Relaxed surfaces of Zn2HfTiN4 (Pmn21)

Miller indices refer to the conventional cell with roughly a = 6.7 Å, b = 5.8 Å, c = 5.4 Å. A slab's termination, or an adsorbate's site, needn't be the most stable one. Unless it was free, the lattice is the bulk crystal's, which may come from another functional.

A (010) slab (4 Hf, 16 N, 4 Ti and 8 Zn atoms), relaxed in r2SCAN:
32
Lattice="5.2313 0 0 0 6.7311 0 0 0 24.5426" pbc="T T F"
N 3.239 1.615 7.54
N 3.239 5.116 7.54
Zn 5.129 1.661 7.821
Zn 5.129 5.07 7.821
Ti 2.657 0 8.325
Hf 2.663 3.366 8.383
N 0.714 0 8.471
N 0.597 3.366 8.566
N 3.225 0 10.23
N 3.342 3.366 10.347
Hf 0.035 0 10.426
Ti 0.014 3.366 10.453
Zn 2.655 1.675 11.265
N 0.603 1.76 11.318
N 0.603 4.971 11.318
Zn 2.655 5.056 11.265
N 3.218 1.606 13.224
N 3.218 5.125 13.224
Zn 0.04 1.691 13.278
Zn 0.04 5.04 13.278
Ti 2.63 0 14.09
Hf 2.651 3.366 14.117
N 0.727 0 14.195
N 0.609 3.366 14.313
N 3.213 0 15.977
N 3.33 3.366 16.071
Hf 0.047 0 16.16
Ti 0.042 3.366 16.218
Zn 2.513 1.705 16.721
Zn 2.513 5.026 16.721
N 0.624 1.751 17.002
N 0.624 4.98 17.002
